Relaxed structures: Pbam PbZrO3(001) on Fd-3m Ge(100)

1 cell of PbZrO3(001) on 4 of Ge(100), with [100] along [001]; the film is strained by −3.8% and −4.1% in the plane and +3.4% along its normal. The learned potential PET-MAD placed the film on the substrate, for up to three pairs of terminations. DFT then relaxed up to 6 Å on each side of the interface, with the rest of the substrate held and the rest of the film rigid, and the same atoms of each slab alone.

The interface (64 Ge, 8 H, 72 O, 24 Pb and 24 Zr atoms), relaxed in r2SCAN+rVV10:
192
Lattice="4.0008 4.0008 0 -8.0016 8.0016 0 0 0 61.44" pbc="T T F"
H -1.188 2.007 6.766
H 1.194 2.016 6.761
H -5.189 6.008 6.766
H -2.807 6.016 6.761
H -1.188 6.008 6.766
H 1.194 6.016 6.761
H -5.189 10.009 6.766
H -2.807 10.017 6.761
Ge 0.005 2.009 7.706
Ge -3.996 6.01 7.706
Ge 0.005 6.01 7.706
Ge -3.996 10.011 7.706
Ge 0.003 0.008 9.083
Ge -3.997 4.009 9.083
Ge 0.003 4.009 9.083
Ge -3.997 8.01 9.083
Ge -1.997 4.005 10.492
Ge 2.004 4.005 10.492
Ge -5.998 8.006 10.492
Ge -1.997 8.006 10.492
Ge -2 2.005 11.913
Ge 2.001 2.005 11.913
Ge -6 6.005 11.913
Ge -2 6.005 11.913
Ge 0 2 13.33
Ge -4.001 6.001 13.33
Ge 0 6.001 13.33
Ge -4.001 10.002 13.33
Ge 0 0 14.744
Ge -4.001 4.001 14.744
Ge 0 4.001 14.744
Ge -4.001 8.002 14.744
Ge -2 4.001 16.159
Ge 2 4.001 16.159
Ge -6.001 8.002 16.159
Ge -2 8.002 16.159
Ge -2 2 17.573
Ge 2 2 17.573
Ge -6.001 6.001 17.573
Ge -2 6.001 17.573
Ge 0 2 18.988
Ge -4.001 6.001 18.988
Ge 0 6.001 18.988
Ge -4.001 10.002 18.988
Ge 0 0 20.402
Ge -4.001 4.001 20.402
Ge 0 4.001 20.402
Ge -4.001 8.002 20.402
Ge -2 4.001 21.817
Ge 2 4.001 21.817
Ge -6.001 8.002 21.817
Ge -2 8.002 21.817
Ge -2 2 23.231
Ge 2 2 23.231
Ge -6.001 6.001 23.231
Ge -2 6.001 23.231
Ge -0.001 5.998 24.595
Ge -4.005 10.01 24.585
Ge 0.003 2.007 24.708
Ge -3.994 5.997 24.701
Ge -3.983 8.089 26.045
Ge 0.01 4.09 26.085
Ge 0.02 7.914 26.068
Ge -4.008 11.922 26.063
Ge -5.992 8.039 27.448
Ge -1.994 4.035 27.513
Ge 2.009 3.982 27.522
Ge -1.991 7.967 27.48
Ge -5.162 6.018 28.675
Ge -1.141 2.013 28.762
Ge 1.399 1.98 28.83
Ge -2.638 6.015 28.852
O -5.763 6.041 30.445
O -1.689 2.041 30.555
O -0.016 4.35 30.678
Zr 1.872 3.93 31.126
Zr -1.959 4.144 31.132
Zr -2.051 7.958 31.088
Zr -6.072 8.114 31.082
O -4.044 8.271 31.059
O -4.077 11.741 31.19
O 0.012 7.958 31.251
O 1.748 2.002 31.853
O -2.022 6.079 31.88
O -1.689 3.772 33.143
O 1.672 4.305 33.136
O -6.036 7.612 33.119
O -2.09 8.485 33.114
Pb -4.045 10.048 33.08
Pb -0.093 1.9 33.242
Pb -4.129 6.007 33.177
Pb -0.074 6.133 33.159
O 1.615 1.999 34.972
O -4.022 4.32 34.975
O -1.764 6.065 34.954
O -4.103 11.728 35.049
Zr -2.052 4.037 35.275
Zr 1.933 4.025 35.273
Zr -6.085 8.034 35.27
O -4.063 7.989 35.324
Zr -2.05 8.031 35.275
O 1.935 6.033 35.521
O -0.061 4.023 35.746
O -2.059 10.032 35.742
Pb 0.039 2.177 37.38
O 2.139 3.7 37.379
O -2.263 4.358 37.379
Pb -0.16 5.883 37.377
Pb -4.213 5.956 37.379
O -1.762 7.822 37.378
O -6.353 8.24 37.379
Pb -3.92 10.112 37.38
O -0.061 4.029 39.013
O -2.055 10.032 39.016
O 1.935 6.031 39.336
O -4.062 8.035 39.357
Zr -2.064 4.035 39.488
Zr 1.943 4.027 39.489
Zr -6.073 8.036 39.486
Zr -2.052 8.029 39.488
O 1.618 1.992 39.776
O -4.022 4.344 39.774
O -1.747 6.069 39.779
O -4.102 11.706 39.766
Pb 0.041 2.105 41.616
O -1.607 3.973 41.615
O 1.492 4.084 41.614
Pb -4.151 5.951 41.613
Pb -0.164 5.96 41.613
O -6.024 7.58 41.615
O -2.105 8.483 41.615
Pb -3.981 10.113 41.617
O 1.619 1.992 43.453
O -4.021 4.351 43.455
O -1.737 6.069 43.454
O -4.102 11.71 43.465
Zr -2.064 4.036 43.742
Zr 1.942 4.027 43.739
Zr -6.072 8.036 43.742
Zr -2.051 8.028 43.744
O 1.928 6.031 43.895
O -4.061 8.032 43.873
O -0.061 4.023 44.218
O -2.059 10.032 44.214
Pb -0.16 5.883 45.849
Pb 0.039 2.177 45.852
O 2.139 3.7 45.85
O -2.263 4.358 45.851
Pb -4.213 5.956 45.851
O -1.762 7.822 45.85
O -6.353 8.24 45.85
Pb -3.92 10.112 45.852
O -0.061 4.029 47.485
O -2.055 10.032 47.487
O 1.935 6.031 47.808
O -4.062 8.035 47.829
Zr -2.064 4.035 47.96
Zr 1.943 4.027 47.961
Zr -6.073 8.036 47.958
Zr -2.052 8.029 47.96
O 1.618 1.992 48.248
O -4.022 4.344 48.246
O -4.102 11.706 48.238
O -1.747 6.069 48.251
Pb 0.021 2.106 50.074
O -1.722 4.037 50.145
O 1.408 4.157 50.051
Pb -4.094 5.941 50.089
Pb -0.155 6 50.093
O -5.939 7.499 50.051
O -2.051 8.372 50.146
Pb -3.986 10.109 50.069
O 3.861 4.082 51.587
O -6.015 9.954 51.585
Zr 1.937 3.995 52.136
O -4.052 4.625 52.142
O -1.468 6.041 52.141
Zr -6.098 8.027 52.135
Zr -2.063 3.954 52.252
Zr -2.135 8.029 52.25
O 1.465 5.978 52.407
O -4.115 7.558 52.403
O -0.073 3.466 52.689
O -2.63 10.02 52.683
O 2.339 3.404 54.113
O -6.685 8.427 54.113
O -2.253 4.482 54.272
Pb -4.134 5.686 54.296
Pb -0.411 5.957 54.301
O -1.609 7.84 54.27
Pb 0.395 2.38 54.653
Pb -3.708 10.485 54.652

The strained slab of Pbam PbZrO3(001) alone (72 O, 24 Pb and 24 Zr atoms), relaxed in r2SCAN+rVV10:
120
Lattice="4.0008 4.0008 0 -8.0016 8.0016 0 0 0 38.4" pbc="T T F"
O -0.056 4.209 7.067
O -5.881 6.041 7.067
O -1.885 2.026 7.772
Zr -1.899 4.045 7.832
Zr 1.795 4.011 7.796
Zr -6.09 7.891 7.795
O -4.073 8.223 7.774
Zr -2.052 8.198 7.83
O 1.593 1.931 7.898
O -4.167 11.689 7.882
O -1.943 6.15 8.043
O -3.949 4.154 8.05
Pb -0.051 1.917 9.691
Pb -3.966 5.996 9.731
Pb -0.098 6.134 9.733
Pb -4.185 10.043 9.684
O -1.536 3.961 9.808
O 1.502 4.038 9.788
O -6.065 7.596 9.785
O -2.138 8.561 9.806
O -4.011 4.308 11.558
O -1.785 6.086 11.563
O 1.579 1.98 11.667
O -4.116 11.674 11.686
Zr -2.041 4.047 11.937
Zr 1.931 4.002 11.927
Zr -6.097 8.027 11.923
Zr -2.05 8.058 11.932
O 1.911 6.031 12.016
O -4.066 8.015 12.009
O -0.06 4.028 12.406
O -2.058 10.037 12.401
Pb 0.04 2.182 14.039
O 2.14 3.705 14.038
O -2.263 4.363 14.039
Pb -0.16 5.889 14.037
Pb -4.212 5.961 14.039
O -1.762 7.827 14.038
O -6.352 8.245 14.038
Pb -3.919 10.117 14.04
O -0.06 4.035 15.673
O -2.054 10.037 15.675
O 1.935 6.036 15.995
O -4.061 8.04 16.017
Zr -2.063 4.04 16.148
Zr 1.944 4.032 16.149
Zr -6.073 8.041 16.146
Zr -2.051 8.034 16.148
O 1.618 1.997 16.436
O -4.021 4.349 16.434
O -1.746 6.075 16.439
O -4.101 11.711 16.425
Pb 0.042 2.11 18.276
O -1.606 3.979 18.274
O 1.492 4.089 18.274
Pb -4.15 5.956 18.273
Pb -0.164 5.966 18.273
O -6.024 7.585 18.274
O -2.105 8.489 18.275
Pb -3.98 10.119 18.276
O 1.619 1.998 20.113
O -4.021 4.356 20.115
O -1.736 6.074 20.114
O -4.101 11.715 20.124
Zr -2.063 4.041 20.402
Zr 1.943 4.033 20.399
Zr -6.072 8.041 20.402
Zr -2.05 8.033 20.404
O -4.06 8.037 20.532
O 1.929 6.036 20.555
O -0.06 4.028 20.878
O -2.058 10.037 20.873
Pb 0.04 2.182 22.511
O 2.14 3.705 22.51
O -2.263 4.363 22.51
Pb -0.16 5.889 22.509
Pb -4.212 5.961 22.51
O -1.762 7.827 22.51
O -6.352 8.245 22.51
Pb -3.919 10.117 22.512
O -0.06 4.035 24.145
O -2.054 10.037 24.147
O 1.935 6.036 24.467
O -4.061 8.04 24.488
Zr -2.063 4.04 24.62
Zr 1.944 4.032 24.621
Zr -6.073 8.041 24.618
Zr -2.051 8.034 24.619
O 1.618 1.997 24.908
O -4.021 4.349 24.906
O -1.746 6.075 24.911
O -4.101 11.711 24.898
Pb 0.022 2.111 26.734
O 1.409 4.162 26.71
Pb -4.093 5.946 26.749
O -5.938 7.504 26.711
Pb -3.985 10.114 26.729
O -1.721 4.043 26.805
Pb -0.154 6.006 26.753
O -2.05 8.377 26.806
O 3.862 4.087 28.247
O -6.014 9.959 28.245
Zr 1.937 4.001 28.795
O -4.051 4.631 28.801
O -1.467 6.046 28.801
Zr -6.097 8.033 28.795
Zr -2.063 3.96 28.911
Zr -2.134 8.035 28.91
O 1.466 5.983 29.067
O -4.114 7.563 29.063
O -0.072 3.471 29.349
O -2.629 10.026 29.343
O 2.34 3.409 30.772
O -6.684 8.432 30.772
O -2.252 4.487 30.931
O -1.609 7.846 30.93
Pb -4.133 5.691 30.956
Pb -0.411 5.963 30.961
Pb 0.396 2.385 31.312
Pb -3.708 10.49 31.312

The interface (64 Ge, 8 H, 72 O, 24 Pb and 24 Zr atoms), relaxed in r2SCAN+rVV10:
192
Lattice="4.0008 4.0008 0 -8.0016 8.0016 0 0 0 61.44" pbc="T T F"
H -1.188 2.007 6.846
H 1.194 2.016 6.841
H -5.189 6.008 6.846
H -2.807 6.016 6.841
H -1.188 6.008 6.846
H 1.194 6.016 6.841
H -5.189 10.009 6.846
H -2.807 10.017 6.841
Ge 0.005 2.009 7.785
Ge -3.996 6.01 7.785
Ge 0.005 6.01 7.785
Ge -3.996 10.011 7.785
Ge 0.003 0.008 9.162
Ge -3.997 4.009 9.162
Ge 0.003 4.009 9.162
Ge -3.997 8.01 9.162
Ge -1.997 4.005 10.572
Ge 2.004 4.005 10.572
Ge -5.998 8.006 10.572
Ge -1.997 8.006 10.572
Ge -2 2.005 11.992
Ge 2.001 2.005 11.992
Ge -6 6.005 11.992
Ge -2 6.005 11.992
Ge 0 2 13.409
Ge -4.001 6.001 13.409
Ge 0 6.001 13.409
Ge -4.001 10.002 13.409
Ge 0 0 14.824
Ge -4.001 4.001 14.824
Ge 0 4.001 14.824
Ge -4.001 8.002 14.824
Ge -2 4.001 16.238
Ge 2 4.001 16.238
Ge -6.001 8.002 16.238
Ge -2 8.002 16.238
Ge -2 2 17.653
Ge 2 2 17.653
Ge -6.001 6.001 17.653
Ge -2 6.001 17.653
Ge 0 2 19.067
Ge -4.001 6.001 19.067
Ge 0 6.001 19.067
Ge -4.001 10.002 19.067
Ge 0 0 20.482
Ge -4.001 4.001 20.482
Ge 0 4.001 20.482
Ge -4.001 8.002 20.482
Ge -2 4.001 21.896
Ge 2 4.001 21.896
Ge -6.001 8.002 21.896
Ge -2 8.002 21.896
Ge -2 2 23.311
Ge 2 2 23.311
Ge -6.001 6.001 23.311
Ge -2 6.001 23.311
Ge 0.002 1.997 24.67
Ge -3.999 6 24.67
Ge -0.005 6 24.784
Ge -4.006 9.998 24.785
Ge -0.006 0.083 26.145
Ge -0.016 3.913 26.142
Ge -4.012 4.087 26.146
Ge -4.016 7.912 26.147
Ge -2.012 4.031 27.578
Ge 1.99 3.967 27.557
Ge -6.012 8.021 27.581
Ge -2.011 7.968 27.567
Ge 1.148 5.993 28.794
Ge -2.855 9.983 28.809
Ge -1.38 6.004 28.928
Ge -5.388 10.004 28.908
O 1.704 5.98 30.577
O -2.283 9.946 30.589
O -3.979 7.646 30.923
O 0.042 3.663 31.034
O 0.046 0.223 31.163
Zr 2.05 3.891 31.169
Zr -1.903 4.062 31.208
Zr -2.006 7.862 31.206
Zr -5.919 8.071 31.17
O -3.976 4.147 31.424
O -5.787 9.978 31.92
O -1.881 5.95 31.98
Pb 0.09 1.943 33.201
O -1.779 3.553 33.215
O 1.983 4.319 33.209
Pb -3.974 5.898 33.181
O -5.851 7.659 33.203
O -2.19 8.316 33.218
Pb 0.143 6.078 33.315
Pb -3.938 10.054 33.314
O -3.931 4.118 34.879
O -5.71 9.978 34.94
O -1.721 5.947 35.175
O 0.048 0.208 35.305
Zr 2.039 3.954 35.346
Zr -5.939 7.978 35.334
Zr -1.936 7.971 35.344
Zr -1.951 3.945 35.361
O 0.019 3.515 35.512
O 1.611 5.921 35.618
O -5.856 6 35.708
O -3.907 8.039 35.661
Pb 0.112 2.028 37.463
O 2.07 3.495 37.461
O -2.417 4 37.46
Pb -4.073 5.877 37.459
Pb 0.134 6.022 37.462
O -1.515 7.89 37.461
O -6.014 8.4 37.461
Pb -4.058 9.868 37.459
O -0.008 3.624 39.31
O 1.711 5.909 39.299
O -5.645 5.985 39.3
O -3.929 8.268 39.301
Zr -1.966 3.944 39.585
Zr 2.022 3.951 39.589
Zr -5.959 7.944 39.59
Zr -1.972 7.953 39.588
O -1.98 5.947 39.741
O -3.969 11.949 39.718
O 0.031 7.94 40.064
O -5.968 9.948 40.06
Pb 0.173 2.026 41.698
O -1.769 3.616 41.697
O 1.741 4.156 41.696
Pb -4.069 5.8 41.695
Pb 0.131 6.094 41.697
O -5.671 7.738 41.696
O -2.171 8.275 41.697
Pb -4.12 9.873 41.697
O 0.032 7.946 43.331
O -5.964 9.948 43.334
O -1.974 5.947 43.654
O -3.969 11.952 43.675
Zr -1.966 3.943 43.807
Zr 2.021 3.951 43.804
Zr -5.96 7.945 43.806
Zr -1.972 7.952 43.806
O -0.009 3.621 44.084
O 1.71 5.909 44.094
O -5.655 5.986 44.097
O -3.929 8.261 44.092
Pb 0.112 2.028 45.935
O 2.07 3.495 45.933
O -2.417 4 45.932
Pb -4.073 5.877 45.931
Pb 0.134 6.022 45.934
O -1.515 7.89 45.933
O -6.014 8.4 45.933
Pb -4.058 9.868 45.931
O -0.008 3.624 47.782
O 1.711 5.909 47.771
O -5.645 5.985 47.772
O -3.929 8.268 47.773
Zr -1.966 3.944 48.057
Zr 2.022 3.951 48.06
Zr -5.959 7.944 48.062
Zr -1.972 7.953 48.06
O -1.98 5.947 48.213
O -3.969 11.949 48.191
O 0.031 7.94 48.536
O -5.968 9.948 48.531
Pb 0.155 1.99 50.147
Pb -4.017 5.816 50.147
Pb 0.077 6.074 50.145
Pb -4.096 9.903 50.145
O -1.716 3.648 50.164
O 1.748 4.206 50.164
O -5.679 7.691 50.164
O -2.228 8.243 50.165
O 0.03 7.943 51.642
O -5.967 9.948 51.641
O -1.981 5.946 52.162
O -3.969 11.954 52.174
Zr -1.988 3.917 52.269
Zr 2.003 3.928 52.27
Zr -5.939 7.966 52.272
Zr -1.951 7.973 52.27
O -0.047 3.374 52.626
O 1.461 5.869 52.637
O -5.4 6.024 52.633
O -3.892 8.517 52.636
O 2.163 3.337 54.291
O -2.571 4.087 54.292
O -1.362 7.804 54.291
O -6.107 8.547 54.296
Pb 0.285 2.112 54.546
Pb -4.145 5.686 54.554
Pb 0.214 6.208 54.563
Pb -4.234 9.772 54.559

The strained slab of Pbam PbZrO3(001) alone (72 O, 24 Pb and 24 Zr atoms), relaxed in r2SCAN+rVV10:
120
Lattice="4.0008 4.0008 0 -8.0016 8.0016 0 0 0 38.4" pbc="T T F"
O 0.06 3.871 7.158
O -5.759 5.981 7.245
O -1.897 6.067 7.712
O 1.903 6.014 7.845
O -3.998 8.238 7.819
O -4.061 11.792 7.757
Zr -1.79 4.018 7.88
Zr 1.915 4.015 7.883
Zr -6.017 7.841 7.894
Zr -1.966 8.075 7.872
O 1.851 1.916 8.25
O -3.883 4.109 8.19
Pb -4.141 9.913 9.649
Pb -3.896 5.874 9.726
Pb 0.126 6.143 9.85
Pb 0.159 1.982 9.942
O -1.538 3.997 9.878
O 1.616 4.106 9.893
O -5.923 7.559 9.883
O -2.069 8.318 9.877
O -3.903 4.281 11.519
O -5.889 9.951 11.483
O 0.003 0.13 11.949
O -1.611 6.006 11.942
Zr 2.007 3.95 12.013
Zr -1.948 4.013 12.031
Zr -5.966 7.944 12.002
Zr -1.931 8.009 11.99
O 1.591 5.953 12.092
O -3.921 8.056 12.234
O -0.007 3.511 12.291
O -5.884 6.003 12.474
Pb 0.117 2.027 14.114
O 2.075 3.495 14.112
O -2.412 4 14.112
Pb -4.068 5.876 14.111
Pb 0.139 6.021 14.114
O -1.51 7.89 14.113
O -6.009 8.399 14.113
Pb -4.053 9.867 14.111
O -0.003 3.624 15.962
O 1.716 5.909 15.951
O -5.641 5.985 15.952
O -3.924 8.268 15.953
Zr -1.961 3.943 16.237
Zr 2.026 3.951 16.24
Zr -5.955 7.944 16.242
Zr -1.967 7.952 16.24
O -1.975 5.947 16.393
O -3.964 11.948 16.37
O 0.036 7.939 16.716
O -5.963 9.948 16.711
Pb 0.178 2.026 18.35
O -1.765 3.616 18.348
O 1.746 4.155 18.348
Pb -4.064 5.799 18.347
Pb 0.136 6.094 18.349
O -5.666 7.737 18.348
O -2.166 8.274 18.348
Pb -4.116 9.872 18.348
O 0.037 7.946 19.983
O -5.959 9.948 19.985
O -1.969 5.946 20.305
O -3.965 11.951 20.326
Zr -1.961 3.943 20.459
Zr 2.026 3.951 20.456
Zr -5.955 7.945 20.457
Zr -1.967 7.951 20.457
O -0.004 3.62 20.735
O 1.715 5.908 20.746
O -5.651 5.985 20.749
O -3.924 8.261 20.744
Pb 0.117 2.027 22.586
O 2.075 3.495 22.584
O -2.412 4 22.584
Pb -4.068 5.876 22.583
Pb 0.139 6.021 22.586
O -1.51 7.89 22.584
O -6.009 8.399 22.585
Pb -4.053 9.867 22.583
O -0.003 3.624 24.434
O 1.716 5.909 24.423
O -5.641 5.985 24.424
O -3.924 8.268 24.425
Zr -1.961 3.943 24.709
Zr 2.026 3.951 24.712
Zr -5.955 7.944 24.714
Zr -1.967 7.952 24.712
O -3.964 11.948 24.842
O -1.975 5.947 24.865
O 0.036 7.939 25.188
O -5.963 9.948 25.183
Pb 0.16 1.99 26.798
O -1.711 3.648 26.816
O 1.753 4.206 26.816
Pb -4.012 5.815 26.799
Pb 0.082 6.074 26.797
O -5.674 7.691 26.816
O -2.223 8.242 26.816
Pb -4.092 9.903 26.796
O 0.035 7.943 28.293
O -5.962 9.947 28.293
O -1.976 5.946 28.813
O -3.964 11.954 28.826
Zr -1.983 3.916 28.921
Zr 2.008 3.928 28.922
Zr -5.934 7.966 28.924
Zr -1.947 7.973 28.922
O -0.042 3.374 29.278
O 1.466 5.868 29.289
O -5.395 6.024 29.284
O -3.887 8.517 29.287
O 2.168 3.336 30.943
O -2.566 4.087 30.944
O -1.357 7.804 30.943
O -6.102 8.547 30.947
Pb 0.29 2.112 31.197
Pb -4.14 5.685 31.205
Pb 0.219 6.207 31.214
Pb -4.229 9.772 31.211

The interface (64 Ge, 8 H, 72 O, 24 Pb and 24 Zr atoms), relaxed in r2SCAN+rVV10:
192
Lattice="4.0008 4.0008 0 -8.0016 8.0016 0 0 0 60.48" pbc="T T F"
H -1.188 2.007 6.55
H 1.194 2.016 6.545
H -5.189 6.008 6.55
H -2.807 6.016 6.545
H -1.188 6.008 6.55
H 1.194 6.016 6.545
H -5.189 10.009 6.55
H -2.807 10.017 6.545
Ge 0.005 2.009 7.489
Ge -3.996 6.01 7.489
Ge 0.005 6.01 7.489
Ge -3.996 10.011 7.489
Ge 0.003 0.008 8.866
Ge -3.997 4.009 8.866
Ge 0.003 4.009 8.866
Ge -3.997 8.01 8.866
Ge -1.997 4.005 10.275
Ge 2.004 4.005 10.275
Ge -5.998 8.006 10.275
Ge -1.997 8.006 10.275
Ge -2 2.005 11.696
Ge 2.001 2.005 11.696
Ge -6 6.005 11.696
Ge -2 6.005 11.696
Ge 0 2 13.113
Ge -4.001 6.001 13.113
Ge 0 6.001 13.113
Ge -4.001 10.002 13.113
Ge 0 0 14.528
Ge -4.001 4.001 14.528
Ge 0 4.001 14.528
Ge -4.001 8.002 14.528
Ge -2 4.001 15.942
Ge 2 4.001 15.942
Ge -6.001 8.002 15.942
Ge -2 8.002 15.942
Ge -2 2 17.357
Ge 2 2 17.357
Ge -6.001 6.001 17.357
Ge -2 6.001 17.357
Ge 0 2 18.771
Ge -4.001 6.001 18.771
Ge 0 6.001 18.771
Ge -4.001 10.002 18.771
Ge 0 0 20.186
Ge -4.001 4.001 20.186
Ge 0 4.001 20.186
Ge -4.001 8.002 20.186
Ge -2 4.001 21.6
Ge 2 4.001 21.6
Ge -6.001 8.002 21.6
Ge -2 8.002 21.6
Ge -2 2 23.015
Ge 2 2 23.015
Ge -6.001 6.001 23.015
Ge -2 6.001 23.015
Ge -3.999 6.005 24.412
Ge -0.002 6.026 24.415
Ge -4 9.975 24.424
Ge 0.002 1.999 24.464
Ge -4.014 4.024 25.831
Ge -0.036 4.055 25.848
Ge -3.99 7.978 25.852
Ge -3.972 11.949 25.863
Ge 1.99 4.023 27.267
Ge -2.06 4.111 27.319
Ge -5.953 7.909 27.344
Ge -1.992 8.023 27.269
Ge 1.323 1.97 28.493
Ge -1.332 2.065 28.503
Ge -1.404 6.092 28.667
Ge -2.577 9.922 28.716
Pb -3.746 4.155 30.124
O 1.945 2.055 30.248
Pb -4.249 8.018 30.162
O -1.991 1.992 30.273
Pb 0.191 4.338 30.258
O -2.419 6.256 30.33
O -5.56 5.808 30.352
Pb -4.183 11.72 30.396
O -4.022 9.655 32.04
O -6.503 8.008 32.245
O -2.575 4.072 32.304
O -0.031 5.58 32.268
Zr -1.98 2.112 32.446
Zr -2.019 6.087 32.429
Zr 1.953 1.973 32.472
Zr -2.017 10.012 32.47
O -0.013 2.495 32.56
O 2.381 4.042 32.595
O -4.034 6.4 32.836
O -1.706 8.037 32.826
Pb -3.9 4.165 34.517
Pb 0.092 4.185 34.509
O 1.757 6.241 34.516
O -5.725 9.861 34.513
Pb 3.905 4.004 34.563
O -1.772 5.76 34.555
Pb -3.955 7.993 34.612
O -2.322 10.29 34.558
O 2.007 4.069 36.188
O -3.992 6.075 36.19
O 0.008 2.064 36.51
O -1.989 8.07 36.532
Zr -1.996 2.072 36.664
Zr 2.013 2.066 36.663
Zr -5.996 6.079 36.663
Zr -1.988 6.058 36.661
O -2.318 4.029 36.941
O -5.68 8.11 36.949
O -0.03 5.747 36.951
O -3.954 10.384 36.954
O 1.951 2.523 38.79
Pb 3.938 3.966 38.788
Pb -3.911 4.15 38.791
Pb 0.083 4.171 38.791
O 2.062 5.621 38.789
O -5.541 6.025 38.79
O -2.444 6.107 38.789
Pb -4.073 7.981 38.788
O -2.315 4.029 40.639
O -0.03 5.748 40.628
O -5.673 8.11 40.63
O -3.955 10.394 40.629
Zr -1.996 2.071 40.914
Zr 2.014 2.066 40.917
Zr -5.996 6.08 40.919
Zr -1.988 6.059 40.917
O -1.992 8.07 41.047
O 0.008 2.057 41.07
O 2.001 4.069 41.393
O -3.992 6.071 41.388
Pb 3.861 3.969 43.024
Pb -3.913 4.21 43.027
Pb 0.155 4.169 43.026
O -1.783 5.779 43.025
O 1.678 6.269 43.025
O -6.203 6.368 43.025
Pb -4.068 7.918 43.025
O -5.666 9.868 43.025
O 2.007 4.069 44.66
O -3.992 6.075 44.662
O 0.008 2.064 44.982
O -1.989 8.07 45.004
Zr -1.996 2.072 45.136
Zr 2.013 2.066 45.135
Zr -5.996 6.079 45.135
Zr -1.988 6.058 45.133
O -2.318 4.029 45.413
O -0.03 5.747 45.423
O -5.68 8.11 45.421
O -3.954 10.384 45.426
O 1.951 2.523 47.262
Pb 3.938 3.966 47.26
Pb -3.911 4.15 47.263
Pb 0.083 4.171 47.263
O 2.062 5.621 47.261
O -5.541 6.025 47.262
O -2.444 6.107 47.261
Pb -4.073 7.981 47.26
O -2.315 4.029 49.111
O -0.03 5.748 49.1
O -5.673 8.11 49.102
O -3.955 10.394 49.101
Zr -2.003 2.071 49.377
Zr 2.019 2.067 49.378
Zr -5.995 6.084 49.385
Zr -1.989 6.056 49.386
O -1.995 8.07 49.426
O 0.008 2.059 49.461
O 2.002 4.068 49.955
O -3.993 6.07 49.953
O -2.183 2.35 51.5
O -1.706 5.891 51.5
O -5.802 9.784 51.499
O -2.278 10.252 51.499
Pb 0.188 4.08 51.599
Pb 3.823 4.056 51.594
Pb -3.978 4.247 51.603
Pb -4.008 7.889 51.603
O 2.006 4.067 53.09
O -3.991 6.069 53.093
Zr -2.025 2.178 53.499
Zr -1.881 6.04 53.501
Zr -5.962 9.957 53.498
Zr -2.106 10.102 53.501
O 0.009 2.063 53.663
O -1.993 8.07 53.669
O -2.273 4.099 53.897
O 0.039 5.786 53.908
O -5.706 8.037 53.903
O -4.024 10.352 53.908

The strained slab of Pbam PbZrO3(001) alone (72 O, 24 Pb and 24 Zr atoms), relaxed in r2SCAN+rVV10:
120
Lattice="4.0008 4.0008 0 -8.0016 8.0016 0 0 0 38.4" pbc="T T F"
Pb 3.838 4.001 7.31
Pb -4.054 7.89 7.309
Pb 0.278 4.036 7.541
Pb -4.017 4.329 7.54
O 2.107 2.606 7.644
O 2.16 5.442 7.622
O -5.446 6.157 7.643
O -2.611 6.213 7.622
O -6.731 8.046 9.315
O -4.006 9.321 9.314
O -2.561 4.032 9.36
O -0.021 5.491 9.359
O 0.006 2.56 9.542
O -1.488 8.058 9.541
Zr -1.974 2.052 9.593
Zr -6.066 6.084 9.622
Zr -2.002 6.08 9.592
Zr -5.969 9.986 9.623
O 2.33 4.019 10.108
O -4.033 6.385 10.108
O -2.271 2.274 11.707
Pb -3.877 4.222 11.658
Pb 0.173 4.177 11.654
O -1.774 5.789 11.708
O -5.774 9.75 11.718
O -2.305 10.268 11.719
Pb -0.043 0.064 11.816
Pb -3.981 8.015 11.817
O 2.01 4.062 13.368
O -3.989 6.068 13.37
O 0.011 2.057 13.69
O -1.986 8.063 13.711
Zr -1.993 2.065 13.844
Zr 2.015 2.059 13.842
Zr -5.993 6.072 13.842
Zr -1.985 6.051 13.841
O -2.315 4.021 14.12
O -0.027 5.74 14.131
O -5.677 8.103 14.129
O -3.951 10.377 14.134
O 1.954 2.516 15.969
Pb 3.941 3.958 15.968
Pb -3.908 4.143 15.971
Pb 0.086 4.164 15.971
O 2.065 5.614 15.969
O -5.538 6.018 15.969
O -2.441 6.1 15.969
Pb -4.07 7.974 15.968
O -2.312 4.022 17.819
O -0.027 5.742 17.808
O -5.67 8.103 17.809
O -3.952 10.387 17.808
Zr -1.993 2.064 18.094
Zr 2.017 2.058 18.097
Zr -5.994 6.073 18.099
Zr -1.985 6.052 18.097
O 0.011 2.05 18.25
O -1.989 8.063 18.227
O 2.004 4.062 18.573
O -3.989 6.064 18.568
Pb 3.864 3.962 20.204
Pb -3.91 4.203 20.207
Pb 0.158 4.162 20.206
O -1.78 5.771 20.205
O 1.681 6.262 20.205
O -6.2 6.361 20.205
Pb -4.065 7.912 20.205
O -5.663 9.861 20.205
O 2.01 4.062 21.84
O -3.989 6.068 21.842
O 0.011 2.057 22.162
O -1.986 8.063 22.183
Zr -1.993 2.065 22.316
Zr 2.015 2.059 22.314
Zr -5.993 6.072 22.314
Zr -1.985 6.051 22.312
O -2.315 4.021 22.592
O -0.027 5.74 22.603
O -5.677 8.103 22.601
O -3.951 10.377 22.606
O 1.954 2.516 24.441
Pb 3.941 3.958 24.44
Pb -3.908 4.143 24.443
Pb 0.086 4.164 24.442
O 2.065 5.614 24.441
O -5.538 6.018 24.441
O -2.441 6.1 24.441
Pb -4.07 7.974 24.44
O -2.312 4.022 26.291
O -0.027 5.742 26.28
O -5.67 8.103 26.281
O -3.952 10.387 26.28
Zr -2 2.064 26.557
O 0.011 2.053 26.64
Zr 2.021 2.06 26.558
Zr -1.987 6.049 26.566
Zr -5.992 6.077 26.565
O -1.992 8.063 26.606
O 2.005 4.061 27.135
O -3.99 6.063 27.132
O -2.18 2.343 28.679
O -1.703 5.884 28.68
O -5.799 9.777 28.679
O -2.275 10.245 28.679
Pb 3.826 4.049 28.773
Pb 0.191 4.073 28.779
Pb -3.975 4.24 28.783
Pb -4.005 7.882 28.783
O 2.009 4.06 30.27
O -3.988 6.062 30.272
Zr -2.022 2.171 30.679
Zr -1.878 6.032 30.681
Zr -5.959 9.95 30.678
Zr -2.103 10.095 30.681
O 0.012 2.056 30.842
O -1.99 8.063 30.848
O -2.27 4.092 31.077
O 0.042 5.779 31.088
O -5.703 8.03 31.082
O -4.021 10.345 31.088
